Relaxed surfaces of Y2MoRu3 (R-3m)

Miller indices refer to the conventional cell with roughly a = 5.6 Å, c = 12.2 Å. A slab's termination, or an adsorbate's site, needn't be the most stable one. Unless it was free, the lattice is the bulk crystal's, which may come from another functional.

A (10-11) slab (6 Mo, 18 Ru and 12 Y atoms, net moment 2.7 μB), relaxed in r2SCAN+rVV10:
36
Lattice="5.5861 0 0 0 8.6238 0 0 0 28.76" pbc="T T F"
Ru 2.793 5.444 8.005
Y 0 6.792 8.209
Y 2.793 2.245 8.288
Ru 1.391 4.537 9.803
Ru 4.195 4.537 9.803
Mo 2.793 7.021 9.791
Ru 1.307 0.353 9.893
Ru 4.279 0.353 9.893
Mo 0 2.548 9.969
Y 0 6.597 11.529
Y 2.793 2.331 11.601
Ru 2.793 8.082 12.127
Ru 0 3.729 12.161
Y 2.793 5.2 12.644
Y 0 0.829 12.749
Mo 2.793 0.681 14.388
Ru 1.397 2.849 14.38
Ru 4.19 2.849 14.38
Mo 0 5.018 14.372
Ru 1.397 7.161 14.38
Ru 4.19 7.161 14.38
Y 2.793 4.87 16.011
Y 0 0.499 16.116
Ru 2.793 1.97 16.598
Ru 0 6.241 16.633
Y 0 3.368 17.159
Y 2.793 7.726 17.231
Mo 2.793 3.151 18.791
Ru 1.486 5.346 18.867
Ru 4.1 5.346 18.867
Ru 1.402 1.162 18.957
Ru 4.184 1.162 18.957
Mo 0 7.301 18.969
Y 0 3.454 20.472
Y 2.793 7.531 20.551
Ru 0 0.254 20.755

A (10-11) slab (3 Mo, 9 Ru and 6 Y atoms, net moment 1.7 μB), relaxed in r2SCAN+rVV10 with the first 8 atoms held:
18
Lattice="5.1375 0 0 -2.1005 4.6884 0 0 0 28.1864" pbc="T T F"
Y -0.439 3.612 11.563
Ru 1.987 2.041 12.137
Y 4.412 0.47 12.71
Ru 1.987 0.377 14.38
Mo 0.936 2.721 14.38
Ru 3.505 2.721 14.38
Y 4.699 0.284 16.05
Ru -0.114 3.402 16.623
Ru 4.151 0.639 7.959
Y -0.506 3.655 8.174
Mo 2.904 1.447 9.849
Ru 0.509 1.294 9.862
Ru 2.064 3.695 9.862
Y 2.294 1.842 17.173
Mo -1.063 4.016 18.839
Ru -0.204 1.666 18.894
Ru 1.433 4.193 18.894
Y 2.204 1.9 20.434

A (01-12) slab (6 Mo, 18 Ru and 12 Y atoms, net moment 0.2 μB), relaxed in r2SCAN+rVV10:
36
Lattice="5.1375 0 0 0 11.1722 0 0 0 26.597" pbc="T T F"
Ru 2.337 0.004 7.813
Mo 5.122 0.002 7.878
Y 1.556 2.739 8.506
Y 1.57 8.437 8.49
Ru 4.147 1.438 9.522
Ru 4.158 9.73 9.51
Ru 4.016 4.313 9.689
Ru 4.034 6.864 9.672
Y 1.682 0.004 10.493
Y 1.615 5.587 10.511
Ru 0.523 8.415 11.335
Ru 0.495 2.764 11.352
Mo 3.03 2.842 11.41
Mo 3.045 8.33 11.393
Y 4.409 0.006 12.395
Y 4.39 5.58 12.415
Ru 1.987 1.397 13.299
Ru 1.974 4.189 13.323
Ru 1.987 6.983 13.299
Ru 1.999 9.776 13.274
Y 4.702 2.787 14.202
Y 4.721 8.385 14.182
Ru 3.478 0.029 15.245
Mo 0.928 5.635 15.204
Mo 0.944 11.124 15.187
Ru 3.45 5.55 15.262
Y 2.292 2.789 16.104
Y 2.358 8.378 16.086
Ru 5.076 7.101 16.925
Ru 5.095 9.652 16.908
Ru 4.963 1.356 17.075
Ru 4.953 4.235 17.087
Y 2.417 0.054 18.091
Y 2.403 5.528 18.107
Mo 3.989 2.792 18.719
Ru 1.637 2.789 18.784

A (11-23) slab (10 Mo, 30 Ru and 20 Y atoms, net moment 5 μB), relaxed in r2SCAN+rVV10:
60
Lattice="9.4235 0 0 2.2903 10.0164 0 0 0 26.7492" pbc="T T F"
Ru 3.55 5.533 7.885
Y 8.939 8.696 8.344
Y 7.908 4.061 8.458
Ru 4.833 3.621 8.841
Mo 4.562 1.194 8.873
Ru 10.596 6.032 8.91
Mo 5.57 6.338 8.9
Ru 6.146 8.838 8.884
Ru 8.99 1.155 8.992
Y 1.873 3.037 8.993
Y 3.036 8.178 8.955
Ru 6.661 1.57 9.851
Ru 7.825 6.615 9.92
Y 3.196 5.279 10.835
Y 2.057 0.252 10.868
Ru 9.433 4.738 11.001
Mo 10.074 7.272 11.007
Ru 10.6 9.679 10.977
Ru 4.177 2.261 11.1
Mo 8.976 2.338 11.091
Ru 5.335 7.288 11.117
Y 6.333 4.254 11.341
Y 7.504 9.259 11.356
Ru 1.734 2.851 12.216
Ru 2.864 7.868 12.235
Y 6.535 1.401 13.093
Y 7.668 6.408 13.129
Ru 3.373 0.903 13.375
Mo 3.96 3.403 13.364
Ru 8.641 3.416 13.386
Ru 4.519 5.911 13.375
Mo 5.077 8.419 13.385
Ru 9.819 8.407 13.363
Y 1.369 5.415 13.621
Y 0.212 0.405 13.657
Ru 6.173 3.954 14.515
Ru 7.303 8.972 14.533
Y 1.533 2.564 15.393
Y 2.704 7.569 15.408
Ru 3.702 4.535 15.632
Ru 4.86 9.561 15.65
Mo 8.386 4.551 15.742
Ru 9.027 7.085 15.748
Mo 9.484 9.484 15.658
Ru 7.86 2.144 15.772
Y 4.69 1.554 15.881
Y 5.841 6.544 15.914
Ru 1.212 5.208 16.829
Ru 0.086 0.236 16.898
Ru 7.18 0.651 17.757
Y 6.001 3.645 17.794
Mo 3.467 5.484 17.849
Ru 7.865 5.791 17.839
Y 7.164 8.785 17.756
Mo 2.185 0.612 17.876
Ru 2.891 2.985 17.865
Ru 4.204 8.201 17.908
Y 10.552 7.761 18.291
Y 9.522 3.127 18.405
Ru 5.488 6.289 18.864

A (20-25) slab (14 Mo, 42 Ru and 28 Y atoms, net moment 6.6 μB), relaxed in r2SCAN+rVV10:
84
Lattice="5.5861 0 0 0 22.7136 0 0 0 27.2243" pbc="T T F"
Mo 0 0.461 7.772
Y 0 4.545 7.887
Y 2.793 16.197 8.056
Ru 1.506 2.041 8.597
Ru 4.08 2.041 8.597
Ru 2.793 19.12 8.59
Ru 0 7.795 8.693
Ru 1.449 13.431 8.782
Ru 4.137 13.431 8.782
Y 0 10.621 8.982
Y 2.793 21.876 8.963
Y 0 19.725 9.24
Y 2.793 8.425 9.338
Mo 2.793 4.096 9.466
Mo 0 15.19 9.471
Ru 0 0.146 10.09
Ru 1.314 5.856 10.16
Ru 4.273 5.856 10.16
Ru 2.793 11.708 10.183
Ru 1.402 17.223 10.244
Ru 4.184 17.223 10.244
Y 0 3.138 10.905
Mo 0 8.061 11.025
Y 2.793 14.586 11.011
Mo 2.793 19.298 10.963
Y 2.793 1.306 11.283
Y 0 12.686 11.369
Ru 1.444 9.921 11.805
Ru 4.142 9.921 11.805
Ru 1.368 21.23 11.766
Ru 4.218 21.23 11.766
Ru 2.793 4.279 11.954
Ru 0 15.645 12.016
Y 2.793 7.139 12.484
Y 0 18.52 12.486
Mo 0 0.478 12.766
Mo 2.793 11.886 12.785
Y 0 5.372 13.023
Y 2.793 16.764 13.092
Ru 1.398 2.492 13.565
Ru 4.188 2.492 13.565
Ru 0 8.186 13.612
Ru 2.793 19.542 13.612
Ru 1.398 13.879 13.66
Ru 4.188 13.879 13.66
Y 2.793 22.321 14.132
Y 0 10.999 14.202
Mo 2.793 4.485 14.439
Mo 0 15.893 14.458
Y 2.793 9.233 14.74
Y 0 20.565 14.738
Ru 0 0.727 15.208
Ru 2.793 12.092 15.27
Ru 1.444 6.45 15.42
Ru 4.142 6.45 15.42
Ru 1.368 17.855 15.458
Ru 4.218 17.855 15.458
Y 0 3.685 15.855
Y 2.793 15.065 15.942
Y 2.793 1.785 16.213
Mo 0 8.31 16.2
Y 0 13.233 16.32
Mo 2.793 19.787 16.261
Ru 2.793 4.663 17.041
Ru 1.402 21.862 16.981
Ru 4.184 21.862 16.981
Ru 1.314 10.515 17.064
Ru 4.273 10.515 17.064
Ru 0 16.225 17.134
Mo 0 1.181 17.753
Mo 2.793 12.275 17.759
Y 2.793 7.947 17.887
Y 0 19.36 17.985
Y 0 5.751 18.243
Y 2.793 17.208 18.261
Ru 1.449 2.94 18.442
Ru 4.137 2.94 18.442
Ru 0 8.576 18.531
Ru 1.506 14.33 18.627
Ru 4.08 14.33 18.627
Ru 2.793 19.965 18.634
Y 2.793 0.174 19.169
Y 0 11.826 19.337
Mo 0 15.91 19.452
